Relaxed structures from a DFT study of Sn on Al's site in InAl7N8 (Cm)

They can include metastable forms and reference structures, such as a clean host or a free molecule. Learned potentials proposed many of the starting structures, and made any amorphous part.

A periodic cell (Al27In4N32Sn, charge -3), relaxed in DD-RSH-CAM:
64
Lattice="-5.0701 6.3149 5.4776 5.0701 6.3149 -5.4776 -5.1002 6.3149 -5.4806" pbc="T T T"
Al 0.038 11.025 -8.232
N -0.762 9.5 -7.468
Al -2.645 9.493 -7.34
Al -2.645 15.767 -7.34
Sn -2.757 12.63 -7.144
Al 0.004 6.315 -5.48
N -3.165 9.5 -5.469
In 0.011 9.484 -5.528
In -4.998 12.631 -5.54
N -3.165 15.761 -5.469
Al -5.112 9.506 -5.441
N 2.112 9.554 -5.445
Al -5.112 15.755 -5.441
N -0.681 7.788 -4.552
Al -2.54 7.894 -4.565
Al 2.519 7.916 -4.595
N -5.758 8.005 -4.487
N -5.75 10.946 -4.468
N -0.665 11.129 -4.459
N -5.751 14.315 -4.468
N -5.759 17.255 -4.487
Al -2.556 10.98 -4.335
Al -2.556 14.281 -4.335
N -3.191 12.631 -4.185
N 1.752 4.593 -2.898
N 1.752 8.038 -2.898
N -3.136 4.641 -2.809
Al -5.031 7.921 -2.754
N -3.135 7.99 -2.809
Al -0.129 4.788 -2.749
Al -0.128 7.843 -2.749
Al -5.065 11.022 -2.748
Al -0.013 11.058 -2.723
Al -5.065 14.238 -2.748
N -3.21 10.818 -2.518
N -3.21 14.442 -2.518
N -0.963 6.316 -2.056
Al -2.691 12.63 -2.146
N -5.832 9.446 -1.99
N -0.739 12.63 -2.019
Al -2.871 6.315 -1.861
N -0.572 3.164 -1.797
Al -2.466 3.256 -1.759
N -4.906 6.316 -1.818
Al -2.466 9.376 -1.759
N -0.572 9.467 -1.797
Al -7.578 12.63 -1.818
N -5.659 12.63 -1.837
In -0.054 12.631 -0.054
N -2.958 9.392 0.033
In -5.059 9.461 -0.05
N -8.098 12.63 -0.013
N -3.142 12.63 -0.029
Al -5.074 6.315 0.054
N -3.119 6.315 0.154
Al -2.551 11.03 0.882
Al -7.61 11.052 0.912
N -5.751 11.158 0.926
Al -2.502 4.765 1
N -5.735 7.817 1.019
Al -2.502 7.866 1
N -3.171 4.769 2.805
Al -5.083 7.888 2.755
N -3.171 7.862 2.805

A periodic cell (Al27In4N32Sn, charge -2, net moment 1 μB), relaxed in DD-RSH-CAM:
64
Lattice="-5.0701 6.3149 5.4776 5.0701 6.3149 -5.4776 -5.1002 6.3149 -5.4806" pbc="T T T"
Al 0.081 11.026 -8.213
Sn -2.392 12.631 -7.525
N -0.732 9.5 -7.441
Al -2.644 9.472 -7.315
Al -2.644 15.789 -7.315
N -3.009 6.315 -5.473
Al -0.039 6.315 -5.468
In 5.05 6.315 -5.456
N -3.161 9.495 -5.47
In 0.013 9.49 -5.485
N 2.115 9.481 -5.469
N -3.161 15.766 -5.47
Al -5.107 9.483 -5.447
Al -5.107 15.778 -5.447
N -3.137 12.63 -5.236
Al -2.546 7.913 -4.567
N -0.696 7.786 -4.537
Al 2.549 7.872 -4.496
N -5.716 8.03 -4.465
N -5.745 10.916 -4.453
Al -2.559 11.068 -4.497
N -0.655 11.17 -4.453
Al -2.559 14.192 -4.498
N -5.745 14.344 -4.453
N -5.716 17.231 -4.465
N 1.681 4.523 -2.836
N -3.081 4.606 -2.783
Al -0.157 4.723 -2.755
Al -0.157 7.908 -2.755
N -3.081 8.025 -2.783
N 1.681 8.109 -2.837
Al -4.989 7.92 -2.736
Al -5.094 11.025 -2.727
N -3.189 11.029 -2.676
Al -0.013 11.072 -2.706
Al -5.094 14.236 -2.727
N -3.189 14.232 -2.676
N -0.806 6.316 -1.986
N -5.802 9.446 -1.964
N -0.722 12.63 -1.945
Al -2.491 3.128 -1.807
N -0.608 3.12 -1.791
N -4.795 6.315 -1.767
Al -2.821 6.315 -1.816
Al -2.491 9.502 -1.806
N -0.609 9.511 -1.791
Al -7.595 12.63 -1.818
N -5.679 12.63 -1.836
Al -2.619 12.63 -1.833
In -0.084 6.315 -0.029
In -5.057 9.456 -0.007
N -2.955 9.465 0.009
N -3.176 12.63 -0.005
Al -4.972 6.315 0.088
N -3.025 6.315 0.179
Al -7.616 11.032 0.911
N -5.766 11.159 0.941
Al -2.502 4.712 1.002
N -5.725 7.776 1.024
Al -2.502 7.919 1.002
Al -2.521 11.074 0.982
N -3.168 4.77 2.801
Al -5.083 7.874 2.772
N -3.168 7.861 2.801
